Relaxed point defects in LiNaMgSiTe4 (I-4)

Each is one defect in a periodic cell, named by the atoms that it adds and removes. Nearby atoms may have rearranged, and its site needn't be the most stable one. Unless it was free, the lattice is the bulk crystal's, which may come from another functional.

One Li vacancy (Li5Mg6Na6Si6Te24, charge -1), relaxed in r2SCAN:
47
Lattice="-3.4748 -10.4244 5.3568 -10.4244 3.4748 5.3568 -10.4244 -3.4748 -5.3568" pbc="T T T"
Si -13.961 -3.417 -2.746
Te -12.247 -8.824 -1.458
Te -8.474 -4.981 -1.452
Te -12.383 -1.981 -1.365
Te -15.319 -4.961 -1.285
Te -5.56 -2.026 -1.262
Li -13.81 -6.994 -0.067
Mg -17.337 -3.472 -0.065
Mg -10.376 -3.468 -0.077
Mg -10.349 -10.349 0.013
Mg -3.548 -3.487 0.041
Te -11.8 -12.551 0.98
Te -2.155 -1.239 0.977
Te -15.894 -8.399 1.192
Te -18.777 -5.491 1.219
Te -11.816 -5.519 1.189
Te -15.814 -1.499 1.235
Te -5.001 -5.496 1.338
Te -8.94 -1.513 1.35
Te -8.815 -8.503 1.46
Na -20.819 -3.217 2.012
Na -13.95 -10.649 2.154
Na -13.857 -3.567 2.549
Si -17.355 -0.003 2.566
Si -10.43 -7.008 2.685
Si -17.305 -6.929 2.66
Si -3.456 -6.915 2.754
Na -6.975 -3.508 2.841
Si -10.454 -0.084 2.782
Na -6.724 -10.49 3.212
Te -12.041 -8.517 3.925
Te -18.776 -8.372 4.088
Te -15.834 -5.454 4.078
Te -9.056 -5.485 4.144
Te -11.995 -1.574 4.129
Te -9.139 1.378 4.335
Te -4.78 -8.312 4.365
Li -17.315 -10.411 5.316
Li -17.427 -3.483 5.317
Li -10.482 -10.355 5.36
Mg -13.911 -7.027 5.402
Mg -7.017 -6.953 5.372
Li -10.485 -3.498 5.501
Te -12.45 -5.031 6.747
Te -15.403 -8.983 6.753
Te -8.605 -8.798 6.789
Na -10.655 -6.87 8.638

One Mg vacancy (Li6Mg5Na6Si6Te24, charge -2), relaxed in r2SCAN:
47
Lattice="-3.4748 -10.4244 5.3568 -10.4244 3.4748 5.3568 -10.4244 -3.4748 -5.3568" pbc="T T T"
Li -10.399 -3.498 -5.253
Si -14.012 -3.533 -2.618
Si -6.922 -3.508 -2.595
Na -10.481 -6.658 -2.109
Te -15.643 -5.119 -1.476
Te -12.438 -8.934 -1.224
Te -5.408 -2.004 -1.228
Te -8.359 -4.756 -1.02
Te -12.59 -2.313 -1.006
Mg -17.426 -3.522 -0.016
Mg -10.444 -10.425 0.073
Li -13.962 -6.903 0.074
Li -7.001 -0.023 0.07
Te -11.651 -5.568 0.999
Te -9.246 -1.364 0.959
Te -15.944 -1.435 1.19
Te -8.833 -8.522 1.329
Te -4.903 -5.564 1.256
Te -11.911 -12.407 1.392
Te -15.869 -8.504 1.427
Te -18.94 -5.41 1.402
Te -2.014 -1.509 1.352
Na -7.294 -3.555 1.936
Na -13.578 -3.373 2.024
Si -10.393 -6.972 2.596
Si -10.445 0.09 2.553
Si -17.357 -6.907 2.687
Na -6.92 -10.392 2.922
Na -13.877 -10.768 3.337
Te -15.766 -5.347 3.88
Te -11.926 -1.444 3.948
Te -8.908 -5.435 3.997
Te -18.829 -8.376 4.129
Te -11.856 -8.405 4.084
Te -8.967 1.501 4.052
Te -4.894 -8.415 4.163
Li -17.362 -3.487 5.226
Li -17.335 -10.44 5.285
Mg -13.883 -6.888 5.272
Mg -6.942 -6.9 5.35
Li -10.418 -3.416 5.294
Mg -13.854 -0.048 5.387
Te -8.421 -8.955 6.581
Te -15.457 -8.781 6.618
Te -12.349 -4.979 6.668
Na -10.358 -6.977 8.097
Si -13.842 -3.502 8.062

One Mg vacancy (Li6Mg5Na6Si6Te24, charge -1, atomic moments summing to 0.6 μB), relaxed in r2SCAN:
47
Lattice="-3.4748 -10.4244 5.3568 -10.4244 3.4748 5.3568 -10.4244 -3.4748 -5.3568" pbc="T T T"
Li -10.412 -3.482 -5.264
Si -14.01 -3.599 -2.61
Si -6.991 -3.493 -2.557
Na -10.426 -6.736 -2.203
Te -15.666 -5.139 -1.463
Te -12.434 -8.944 -1.221
Te -5.42 -2.032 -1.203
Te -8.375 -4.799 -0.964
Te -12.579 -2.425 -0.943
Li -14.067 -6.996 0.004
Mg -17.461 -3.539 -0.007
Li -13.888 -0.058 -0.01
Mg -10.47 -10.429 0.12
Te -9.175 -1.257 0.877
Te -11.75 -5.56 1.014
Te -4.857 -5.571 1.224
Te -16.022 -1.435 1.229
Te -8.821 -8.499 1.309
Te -2.009 -1.523 1.333
Te -18.939 -5.451 1.406
Te -11.977 -12.385 1.453
Te -15.882 -8.544 1.477
Na -7.201 -3.475 1.883
Na -13.732 -3.409 2.119
Si -10.432 0.116 2.511
Si -10.292 -6.894 2.575
Si -17.362 -6.924 2.721
Na -6.923 -10.436 2.869
Na -13.966 -10.707 3.354
Te -15.762 -5.342 3.874
Te -11.902 -1.468 3.855
Te -11.86 -8.322 3.964
Te -8.85 -5.355 3.96
Te -4.905 -8.43 4.123
Te -8.98 1.494 4.052
Te -18.81 -8.359 4.22
Li -17.318 -3.505 5.236
Mg -6.924 -6.899 5.319
Mg -13.868 -6.84 5.286
Li -10.427 -3.41 5.285
Mg -13.808 -0.078 5.339
Li -10.367 -10.366 5.356
Te -15.443 -8.787 6.554
Te -8.392 -8.901 6.683
Te -12.302 -4.992 6.698
Si -13.828 -3.513 8.053
Na -10.342 -6.95 8.238

One interstitial Na atom (Li6Mg6Na7Si6Te24, charge +1), relaxed in r2SCAN:
49
Lattice="-3.4748 -10.4244 5.3568 -10.4244 3.4748 5.3568 -10.4244 -3.4748 -5.3568" pbc="T T T"
Li -10.335 -3.502 -5.12
Si -7.007 -3.492 -2.71
Si -13.938 -3.413 -2.673
Te -8.655 -5.033 -1.598
Te -12.242 -8.83 -1.387
Te -15.386 -4.912 -1.281
Te -12.435 -1.988 -1.24
Te -5.774 -2.225 -0.923
Li -13.849 -6.947 -0.089
Mg -10.383 -3.479 -0.056
Mg -17.337 -3.402 0.009
Mg -3.587 -3.621 0.098
Te -18.751 -5.554 1.067
Te -11.797 -12.323 1.224
Te -11.763 -5.57 1.163
Te -15.861 -1.355 1.221
Te -2.148 -1.419 1.162
Te -9.104 -1.304 1.225
Te -15.769 -8.414 1.3
Te -8.722 -8.515 1.456
Te -5.031 -5.573 1.461
Na -20.885 -3.543 2.036
Na -13.746 -3.416 2.247
Si -17.291 -6.906 2.592
Na -7.039 -3.29 2.592
Na -13.876 -10.504 2.662
Si -10.308 -6.955 2.67
Si -10.543 0.114 2.732
Si -3.378 -6.935 2.814
Na -7.094 -10.568 3.903
Te -15.768 -5.335 3.868
Te -11.84 -8.464 3.995
Te -18.766 -8.339 4.023
Te -8.949 -5.377 4.067
Te -11.985 -1.471 4.086
Te -8.997 1.498 4.164
Te -4.781 -8.315 4.427
Li -17.5 -3.366 5.108
Mg -13.865 -7.019 5.171
Mg -20.704 -6.842 5.344
Li -17.298 -10.275 5.357
Mg -6.956 -6.807 5.401
Li -10.523 -3.5 5.385
Li -10.479 -10.337 5.454
Te -8.45 -8.86 6.626
Te -12.485 -5.031 6.696
Te -15.517 -8.7 6.806
Na -16.033 -5.371 6.914
Na -10.44 -6.901 8.214

One interstitial Mg atom (Li6Mg7Na6Si6Te24, charge +2), relaxed in r2SCAN:
49
Lattice="-3.4748 -10.4244 5.3568 -10.4244 3.4748 5.3568 -10.4244 -3.4748 -5.3568" pbc="T T T"
Li -10.523 -3.519 -5.133
Si -6.926 -3.269 -2.599
Si -13.84 -3.539 -2.472
Te -12.381 -9.056 -1.474
Na -10.484 -6.555 -1.527
Te -5.363 -1.721 -1.379
Te -12.46 -1.963 -1.087
Te -15.375 -4.837 -0.968
Te -8.208 -4.68 -0.973
Li -13.836 -6.92 0.023
Mg -17.489 -3.24 -0.017
Mg -10.372 -3.335 0.085
Mg -3.678 -3.294 0.168
Li -6.957 -0.111 0.192
Te -18.887 -5.534 0.995
Te -9.013 -8.403 1.064
Te -15.902 -8.472 1.155
Te -15.993 -1.325 1.32
Te -12.03 -12.341 1.406
Te -11.813 -5.448 1.353
Te -5.121 -5.431 1.367
Te -1.92 -1.67 1.648
Te -8.892 -1.589 1.696
Na -14.082 -3.506 2.336
Si -17.464 -7.036 2.53
Si -10.406 -7.08 2.691
Si -10.424 0.137 2.744
Na -14.05 -10.395 2.853
Na -6.745 -3.693 3.414
Li -10.077 -3.25 3.633
Te -18.997 -8.526 3.845
Te -16.009 -5.519 3.924
Te -4.984 -8.58 4.021
Te -8.99 1.732 4.013
Te -11.89 -8.551 4.089
Te -12.089 -1.306 4.108
Te -9.056 -5.703 4.301
Mg -13.924 -6.972 5.11
Li -17.507 -10.359 5.336
Li -17.331 -3.476 5.283
Mg -20.879 -7.095 5.35
Mg -6.904 -7.132 5.398
Te -15.304 -9.019 6.445
Te -12.538 -4.836 6.407
Mg -11.207 -2.345 6.644
Te -8.318 -9.129 6.697
Na -10.464 -6.995 7.446
Na -17.304 -6.903 7.614
Si -14.067 -3.556 7.961

Te in place of one Na atom (Li6Mg6Na5Si6Te25, charge +1), relaxed in r2SCAN:
48
Lattice="-3.4748 -10.4244 5.3568 -10.4244 3.4748 5.3568 -10.4244 -3.4748 -5.3568" pbc="T T T"
Si -13.971 -3.521 -2.867
Te -12.389 -8.93 -1.386
Te -8.452 -5.047 -1.351
Te -12.513 -1.953 -1.407
Te -15.286 -4.942 -1.272
Te -5.489 -2.045 -1.191
Mg -10.304 -3.39 -0.095
Li -13.832 -13.815 -0.004
Li -13.773 -6.988 0.042
Li -6.947 -6.911 0.022
Mg -17.264 -3.466 0.032
Mg -10.549 -10.367 0.127
Te -1.979 -1.429 1.145
Te -8.944 -8.367 1.233
Te -18.691 -5.605 1.204
Te -4.938 -5.469 1.246
Te -11.877 -5.306 1.199
Te -15.785 -1.502 1.332
Te -8.885 -1.425 1.289
Te -16.006 -8.484 1.391
Te -11.927 -12.416 1.486
Na -20.82 -3.533 2.386
Si -10.396 -6.821 2.563
Na -6.915 -3.428 2.635
Te -14.327 -10.372 2.672
Na -7.037 -10.441 2.669
Si -17.318 -0.069 2.726
Si -10.367 -0.016 2.756
Si -17.439 -6.942 2.901
Na -13.858 -3.517 2.897
Te -12.014 -8.369 3.768
Te -4.948 -8.466 4.001
Te -8.933 -5.435 4.072
Te -15.9 -5.501 4.217
Te -11.799 -1.523 4.173
Te -8.893 1.453 4.191
Te -18.935 -8.416 4.256
Li -10.558 -10.379 5.109
Mg -6.994 -7.069 5.229
Mg -13.851 -0.034 5.324
Mg -13.891 -7.048 5.402
Li -10.396 -3.53 5.445
Li -17.339 -10.347 5.461
Te -8.549 -8.97 6.536
Te -12.404 -5.003 6.609
Te -15.363 -8.952 6.786
Si -13.892 -3.495 7.986
Na -10.414 -6.95 8.109

Te in place of one Na atom (Li6Mg6Na5Si6Te25, charge -1), relaxed in r2SCAN:
48
Lattice="-3.4748 -10.4244 5.3568 -10.4244 3.4748 5.3568 -10.4244 -3.4748 -5.3568" pbc="T T T"
Si -13.903 -3.707 -2.64
Na -10.47 -6.945 -2.18
Te -8.186 -5.043 -1.298
Te -5.368 -2.029 -1.302
Te -12.527 -9.019 -1.163
Te -15.329 -5.126 -1.141
Te -12.495 -2.343 -1.015
Mg -10.081 -3.453 -0.094
Mg -17.324 -3.403 -0.087
Li -13.835 -13.838 0.065
Mg -10.554 -10.451 0.163
Li -13.647 -6.89 0.299
Te -16.114 -7.972 0.965
Te -15.815 -1.306 1.026
Te -8.939 -8.416 1.244
Te -4.938 -5.433 1.337
Te -11.609 -5.346 1.322
Te -18.997 -5.17 1.319
Te -1.869 -1.618 1.373
Te -8.791 -1.476 1.368
Te -12.002 -12.353 1.587
Na -13.869 -3.382 2.355
Te -15.595 -10.349 2.629
Si -17.509 -6.687 2.647
Si -17.274 0.002 2.605
Si -10.371 0.033 2.648
Si -10.349 -6.982 2.779
Na -6.984 -3.629 2.936
Te -12.07 -8.491 3.774
Te -4.993 -8.578 3.931
Te -18.951 -8.246 4.019
Te -15.837 -5.363 4.002
Te -11.862 -1.506 3.983
Te -8.887 1.576 3.985
Te -8.855 -5.714 4.38
Li -17.21 -10.201 4.919
Li -10.544 -10.463 5.095
Mg -13.87 -6.973 5.265
Li -10.327 -3.446 5.33
Mg -13.809 -0.047 5.347
Li -17.253 -3.521 5.475
Mg -6.733 -7.236 5.693
Te -8.444 -9.245 6.631
Te -15.341 -8.94 6.609
Te -12.415 -4.903 6.551
Na -10.289 -6.922 7.764
Na -17.423 -7.004 7.869
Si -13.922 -3.523 8.039

Te in place of one Na atom (Li6Mg6Na5Si6Te25, charge +2, atomic moments summing to 0.6 μB), loosely relaxed in r2SCAN:
48
Lattice="-3.4748 -10.4244 5.3568 -10.4244 3.4748 5.3568 -10.4244 -3.4748 -5.3568" pbc="T T T"
Si -13.943 -3.475 -2.884
Si -6.984 -3.509 -2.614
Te -12.292 -8.831 -1.491
Te -8.57 -5.068 -1.455
Te -12.471 -1.972 -1.388
Te -15.257 -4.904 -1.305
Te -5.56 -2.037 -1.185
Li -13.769 -6.968 -0.085
Mg -10.41 -3.519 -0.051
Mg -10.466 -10.299 0.006
Li -7.054 -6.868 0.018
Mg -17.252 -3.479 0.006
Mg -3.514 -3.506 -0.007
Li -13.88 0.048 0.09
Te -18.539 -5.771 1.038
Te -2.034 -1.398 1.06
Te -11.932 -12.377 1.325
Te -8.915 -8.419 1.339
Te -4.977 -5.494 1.259
Te -11.964 -5.393 1.301
Te -8.975 -1.51 1.267
Te -15.89 -1.425 1.297
Te -15.842 -8.498 1.404
Na -20.768 -3.569 1.968
Si -10.415 -6.879 2.6
Na -6.934 -3.422 2.672
Si -10.408 -0.051 2.731
Te -14.06 -10.352 2.797
Na -6.943 -10.431 2.88
Si -17.354 -6.97 2.887
Na -13.909 -3.45 2.922
Te -11.969 -8.384 3.998
Te -4.872 -8.362 4.135
Te -9 -5.452 4.104
Te -8.9 1.399 4.147
Te -18.888 -8.431 4.199
Te -15.938 -5.441 4.232
Te -11.836 -1.493 4.221
Li -10.518 -10.437 5.326
Mg -6.986 -6.996 5.263
Li -10.455 -3.538 5.444
Mg -13.95 -6.965 5.468
Te -8.523 -8.919 6.544
Te -12.406 -5.002 6.68
Te -15.392 -8.965 6.754
Si -13.863 -3.441 8.015
Na -10.4 -6.961 8.126
Li -13.852 -6.942 10.635

Te in place of one Li atom (Li5Mg6Na6Si6Te25, charge +1), relaxed in r2SCAN:
48
Lattice="-3.4748 -10.4244 5.3568 -10.4244 3.4748 5.3568 -10.4244 -3.4748 -5.3568" pbc="T T T"
Si -13.993 -3.432 -2.504
Na -10.286 -7.042 -1.757
Te -5.278 -1.76 -1.496
Te -12.352 -1.92 -1.38
Te -12.67 -9.08 -1.104
Te -15.514 -4.87 -1.108
Te -8.217 -4.764 -1.136
Mg -10.484 -10.45 0.024
Mg -10.354 -3.362 -0.021
Li -13.858 -0.088 0.01
Li -13.974 -6.872 0.067
Mg -17.484 -3.481 0.348
Te -9.031 -8.281 1.013
Te -4.864 -5.483 1.077
Te -11.835 -12.535 1.159
Te -16.012 -8.389 1.189
Te -11.905 -5.379 1.166
Te -15.845 -1.49 1.324
Te -8.758 -1.515 1.352
Te -19.029 -5.439 1.544
Te -2.199 -1.907 1.859
Na -13.837 -10.393 2.33
Si -10.434 -6.879 2.561
Si -10.386 -0.083 2.576
Si -17.4 -6.964 2.73
Na -6.805 -3.606 2.673
Na -13.889 -3.484 2.712
Si -17.247 0.121 2.666
Te -5.401 -8.4 3.518
Te -11.882 -8.442 3.885
Te -8.969 -5.446 4.015
Te -11.888 -1.468 4.016
Te -15.844 -5.518 4.085
Te -9.055 1.475 4.115
Te -18.772 -8.416 4.256
Te -11.366 2.931 4.987
Li -10.388 -10.399 5.247
Mg -13.892 0.076 5.167
Mg -7.054 -6.98 5.339
Mg -13.749 -6.946 5.283
Li -17.285 -3.479 5.292
Li -10.409 -3.443 5.335
Te -15.175 -9.091 6.359
Te -8.471 -8.967 6.707
Te -12.324 -4.996 6.703
Na -17.424 -7.101 7.086
Si -13.925 -3.499 7.931
Na -10.386 -6.88 8.371

Te in place of one Li atom (Li5Mg6Na6Si6Te25, charge +3), relaxed in r2SCAN:
48
Lattice="-3.4748 -10.4244 5.3568 -10.4244 3.4748 5.3568 -10.4244 -3.4748 -5.3568" pbc="T T T"
Te -10.438 -3.476 -5.227
Si -13.823 -3.477 -2.554
Si -6.925 -3.562 -2.491
Na -10.193 -7.246 -1.986
Te -15.398 -4.875 -1.211
Te -12.389 -1.985 -1.165
Te -5.53 -1.948 -1.184
Te -12.528 -9.09 -1.12
Te -8.407 -4.935 -1.053
Li -13.86 -6.851 -0.018
Mg -3.561 -3.499 0.045
Li -6.945 0.034 0.135
Mg -17.422 -3.456 0.152
Mg -10.397 -3.427 0.18
Te -8.995 -8.472 1.159
Te -15.858 -8.347 1.182
Te -18.983 -5.453 1.247
Te -11.874 -5.483 1.349
Te -15.951 -1.436 1.32
Te -5.048 -5.463 1.402
Te -8.914 -1.364 1.48
Te -11.851 -12.259 1.627
Te -1.935 -1.838 1.739
Si -17.453 -6.972 2.574
Si -10.631 0.079 2.589
Si -10.394 -7.02 2.675
Na -13.956 -3.508 2.672
Na -6.965 -3.459 2.926
Na -14.107 -10.15 3.018
Te -4.98 -8.553 3.664
Te -18.942 -8.582 3.834
Te -8.925 1.625 3.83
Te -16.012 -5.491 4.009
Te -8.869 -5.621 4.115
Te -11.994 -1.386 4.052
Te -11.831 -8.432 4.176
Li -10.323 -3.392 5.021
Mg -20.797 -7.064 5.193
Mg -13.899 -6.851 5.205
Li -17.474 -10.419 5.284
Mg -6.755 -6.988 5.343
Li -17.343 -3.526 5.41
Te -12.388 -4.774 6.323
Te -8.128 -9.134 6.435
Te -15.423 -8.891 6.418
Na -10.159 -6.785 7.047
Na -17.608 -7.155 7.717
Si -13.771 -3.435 7.88

Te in place of one Li atom (Li5Mg6Na6Si6Te25, charge +2, atomic moments summing to 0.6 μB), relaxed in r2SCAN:
48
Lattice="-3.4748 -10.4244 5.3568 -10.4244 3.4748 5.3568 -10.4244 -3.4748 -5.3568" pbc="T T T"
Si -13.877 -3.473 -2.565
Si -6.869 -3.473 -2.541
Na -10.296 -7.161 -2.033
Te -5.428 -1.875 -1.268
Te -12.564 -9.081 -1.153
Te -15.405 -4.879 -1.165
Te -8.392 -4.882 -1.156
Te -12.399 -1.958 -1.236
Li -13.86 -6.873 -0.029
Li -6.938 -6.929 0.019
Mg -3.552 -3.47 0.015
Mg -10.44 -3.451 0.087
Li -6.958 -0.009 0.073
Mg -17.415 -3.47 0.158
Te -20.537 -0.369 0.371
Te -9.018 -8.403 1.124
Te -15.911 -8.326 1.16
Te -11.919 -5.455 1.344
Te -18.999 -5.436 1.305
Te -5.064 -5.41 1.339
Te -15.916 -1.451 1.332
Te -8.91 -1.473 1.388
Te -11.803 -12.248 1.509
Te -2.03 -1.846 1.753
Si -17.46 -6.965 2.607
Si -10.523 0.025 2.578
Si -10.431 -6.989 2.666
Na -14.066 -10.2 2.824
Na -13.939 -3.485 2.799
Na -6.959 -3.483 2.964
Te -8.735 1.52 3.746
Te -5.004 -8.544 3.818
Te -18.934 -8.582 3.869
Te -11.868 -8.449 4.128
Te -8.933 -5.595 4.143
Te -16.02 -5.511 4.073
Te -11.919 -1.366 4.092
Mg -20.796 -6.998 5.139
Mg -13.902 -6.891 5.243
Li -10.381 -3.416 5.155
Li -17.445 -10.427 5.331
Mg -6.808 -7.002 5.328
Te -12.48 -4.779 6.378
Te -8.237 -9.1 6.489
Te -15.378 -8.935 6.467
Na -10.242 -6.775 7.128
Na -17.469 -6.983 7.689
Si -13.924 -3.459 7.933

Te in place of one Mg atom (Li6Mg5Na6Si6Te25, charge +2), relaxed in r2SCAN:
48
Lattice="-3.4748 -10.4244 5.3568 -10.4244 3.4748 5.3568 -10.4244 -3.4748 -5.3568" pbc="T T T"
Si -13.925 -3.449 -2.732
Te -12.41 -1.716 -1.662
Te -8.444 -4.925 -1.455
Te -5.487 -1.822 -1.413
Te -12.468 -9.005 -1.274
Te -15.213 -4.83 -1.097
Li -13.824 -6.953 -0.043
Li -6.908 -6.9 0.018
Te -10.427 -3.384 0.03
Mg -3.621 -3.384 -0.022
Li -7.042 -0.017 -0.025
Mg -17.362 -3.479 0.06
Li -13.967 -0.142 0.106
Te -11.795 -12.535 0.966
Te -15.938 -8.356 1.118
Te -8.983 -8.303 1.15
Te -2.063 -1.447 1.22
Te -18.843 -5.499 1.31
Te -5.063 -5.362 1.342
Te -12.018 -5.464 1.546
Te -15.864 -1.659 1.571
Te -8.731 -1.588 1.683
Na -13.739 -10.347 1.938
Na -21.057 -3.619 2.411
Si -3.569 -6.938 2.639
Si -17.313 0.119 2.576
Si -17.36 -6.996 2.688
Si -10.395 -7.013 2.75
Si -10.419 -0.017 2.808
Na -13.89 -3.479 3.353
Na -6.702 -3.671 3.466
Te -12.018 -8.52 3.925
Te -5.022 -8.494 3.983
Te -8.846 1.501 4.023
Te -18.801 -8.505 4.084
Te -15.95 -5.591 4.215
Te -9.015 -5.585 4.252
Te -11.856 -1.378 4.334
Mg -20.766 -6.927 5.243
Mg -6.948 -7.067 5.404
Mg -13.885 -7.048 5.387
Li -10.394 -3.481 5.4
Te -12.52 -4.873 6.514
Te -15.3 -9.15 6.569
Te -8.537 -8.941 6.694
Na -17.33 -6.933 7.582
Na -10.471 -6.765 7.937
Li -13.964 -6.992 10.605

Te in place of one Mg atom (Li6Mg5Na6Si6Te25, charge +1, atomic moments summing to 0.6 μB), relaxed in r2SCAN:
48
Lattice="-3.4748 -10.4244 5.3568 -10.4244 3.4748 5.3568 -10.4244 -3.4748 -5.3568" pbc="T T T"
Si -13.967 -3.412 -2.72
Te -12.552 -1.629 -1.646
Te -8.333 -4.997 -1.354
Te -5.444 -1.899 -1.392
Te -12.47 -9.035 -1.24
Te -15.286 -4.857 -1.159
Te -10.121 -2.993 -0.285
Li -13.826 -6.93 -0.031
Mg -3.56 -3.388 0.037
Li -6.881 -6.98 0.117
Mg -17.364 -3.463 0.063
Li -13.982 -0.047 0.13
Te -11.778 -12.569 1.086
Te -15.984 -8.342 1.074
Te -9.008 -8.361 1.173
Te -18.878 -5.468 1.315
Te -2.034 -1.431 1.306
Te -11.966 -5.438 1.377
Te -5.047 -5.368 1.37
Te -15.772 -1.667 1.481
Te -8.647 -1.49 1.748
Na -13.836 -10.397 2.009
Na -20.994 -3.538 2.613
Si -17.255 -0.004 2.612
Si -17.395 -6.989 2.665
Si -10.507 -7.009 2.672
Si -3.565 -6.95 2.659
Si -10.395 0.014 2.85
Na -13.783 -3.573 3.2
Na -6.798 -3.689 3.433
Te -12.042 -8.574 3.915
Te -18.848 -8.518 4.032
Te -5.034 -8.492 4.008
Te -8.888 1.559 4.118
Te -15.952 -5.6 4.185
Te -9.094 -5.616 4.213
Te -11.851 -1.393 4.318
Li -10.507 -10.471 5.268
Li -3.551 -10.42 5.342
Mg -13.887 -7.072 5.347
Mg -20.79 -6.982 5.287
Mg -7.006 -7.057 5.379
Li -10.4 -3.489 5.398
Te -12.539 -4.885 6.505
Te -15.294 -9.119 6.617
Te -8.572 -8.998 6.584
Na -17.343 -6.946 7.647
Na -10.486 -6.854 7.855

Na in place of one Te atom (Li6Mg6Na7Si6Te23, charge +1), relaxed in r2SCAN:
48
Lattice="-3.4748 -10.4244 5.3568 -10.4244 3.4748 5.3568 -10.4244 -3.4748 -5.3568" pbc="T T T"
Si -14 -3.277 -2.678
Si -6.919 -3.463 -2.514
Te -12.473 -1.761 -1.368
Te -12.397 -8.946 -1.24
Te -15.366 -4.736 -1.173
Mg -11.199 -4.215 -1.17
Te -8.495 -4.754 -0.989
Te -5.569 -1.954 -0.976
Li -13.849 -13.872 0.037
Li -13.934 -6.938 -0.02
Li -6.988 -6.939 0.113
Mg -17.364 -3.268 0.114
Mg -3.451 -3.493 0.165
Li -13.955 0.066 0.184
Na -8.443 -1.68 0.588
Te -18.75 -5.533 1.108
Te -15.97 -8.39 1.174
Te -12.023 -5.465 1.221
Te -11.801 -12.461 1.331
Te -8.947 -8.515 1.46
Te -5.044 -5.398 1.478
Te -1.967 -1.378 1.498
Te -15.796 -1.514 1.614
Na -13.937 -10.405 2.217
Na -20.86 -3.757 2.277
Si -10.564 -6.957 2.639
Si -10.144 -0.218 2.641
Si -17.387 -6.942 2.676
Si -3.526 -6.948 2.768
Na -13.721 -3.495 3.057
Na -6.669 -3.74 3.66
Li -9.653 -9.734 3.991
Te -18.877 -8.467 4.016
Te -12.101 -8.455 3.987
Te -15.965 -5.479 4.134
Te -9.171 -5.476 4.123
Te -8.955 1.531 4.162
Te -4.979 -8.383 4.254
Te -11.818 -1.375 4.286
Mg -20.803 -6.982 5.342
Mg -14.04 -7.028 5.446
Mg -7.11 -6.934 5.385
Li -10.551 -3.465 5.491
Te -8.603 -8.957 6.532
Te -15.299 -9.103 6.72
Te -12.561 -4.957 6.653
Na -10.547 -6.955 8.008
Na -17.096 -7.097 8.098

Li in place of one Te atom (Li7Mg6Na6Si6Te23, charge +1), relaxed in r2SCAN:
48
Lattice="-3.4748 -10.4244 5.3568 -10.4244 3.4748 5.3568 -10.4244 -3.4748 -5.3568" pbc="T T T"
Si -13.982 -3.308 -2.697
Si -6.949 -3.447 -2.418
Te -12.539 -1.715 -1.387
Te -15.386 -4.729 -1.177
Te -12.453 -9.021 -1.15
Mg -11.217 -4.108 -1.087
Te -5.574 -1.938 -0.902
Te -8.514 -4.579 -0.747
Li -13.961 -6.929 -0.042
Li -20.782 -0.038 -0.009
Li -6.979 -6.889 0.15
Mg -17.422 -3.266 0.081
Li -14.037 0.018 0.236
Li -8.365 -1.743 0.643
Te -16.023 -8.337 1.147
Te -12.061 -5.467 1.231
Te -18.86 -5.449 1.21
Te -11.847 -12.485 1.404
Te -8.976 -8.502 1.404
Te -4.959 -5.385 1.427
Te -1.885 -1.441 1.581
Te -15.892 -1.557 1.7
Na -13.957 -10.338 2.244
Si -10.075 -0.246 2.464
Si -10.566 -6.943 2.628
Si -3.512 -6.978 2.742
Si -17.453 -6.926 2.684
Na -20.703 -3.717 2.895
Na -13.762 -3.527 3.11
Na -6.638 -3.748 3.549
Li -9.665 -9.749 3.959
Te -18.914 -8.503 4.009
Te -12.081 -8.434 3.993
Te -8.914 1.531 3.982
Te -9.134 -5.481 4.099
Te -11.772 -1.392 4.095
Te -4.992 -8.432 4.181
Te -16.02 -5.487 4.162
Mg -20.833 -7.055 5.375
Mg -14.037 -7.005 5.414
Mg -7.072 -6.949 5.351
Li -10.531 -3.421 5.42
Mg -13.754 -0.02 5.464
Te -8.546 -9 6.465
Te -15.273 -9.142 6.589
Te -12.538 -4.935 6.592
Na -10.507 -6.961 7.826
Na -17.096 -7.115 7.985

Li in place of one Mg atom (Li7Mg5Na6Si6Te24, charge -1), relaxed in r2SCAN:
48
Lattice="-3.4748 -10.4244 5.3568 -10.4244 3.4748 5.3568 -10.4244 -3.4748 -5.3568" pbc="T T T"
Li -10.405 -3.477 -5.256
Si -13.99 -3.546 -2.642
Si -6.944 -3.497 -2.599
Na -10.406 -6.834 -2.245
Te -15.603 -5.095 -1.449
Te -12.447 -8.949 -1.207
Te -5.412 -2.043 -1.202
Te -8.311 -4.902 -1.06
Te -12.637 -2.201 -1.036
Li -14.036 -6.983 0.038
Mg -17.44 -3.522 -0.026
Li -10.437 -3.511 -0.031
Mg -10.479 -10.437 0.109
Te -11.781 -5.623 1.049
Te -9.118 -1.307 0.99
Te -4.863 -5.576 1.247
Te -15.985 -1.408 1.171
Te -8.858 -8.515 1.331
Te -15.892 -8.527 1.443
Te -18.926 -5.438 1.365
Te -1.972 -1.519 1.377
Te -11.971 -12.384 1.476
Na -7.14 -3.512 1.949
Na -13.73 -3.414 2.072
Si -10.369 -6.948 2.617
Si -10.46 0.078 2.566
Si -17.373 -6.918 2.698
Na -6.924 -10.415 2.901
Na -13.942 -10.58 3.314
Te -15.779 -5.362 3.89
Te -8.874 -5.382 3.941
Te -11.931 -1.492 3.899
Te -18.868 -8.362 4.137
Te -11.817 -8.362 4.117
Te -4.903 -8.427 4.14
Te -8.993 1.489 4.062
Li -17.394 -10.368 5.324
Mg -13.875 -6.867 5.289
Mg -6.943 -6.899 5.317
Li -17.298 -3.561 5.323
Li -10.423 -3.435 5.296
Li -10.395 -10.404 5.353
Mg -13.811 -0.068 5.387
Te -8.402 -8.96 6.583
Te -15.441 -8.807 6.592
Te -12.33 -4.991 6.682
Na -10.362 -6.998 8.106
Si -13.827 -3.52 8.067
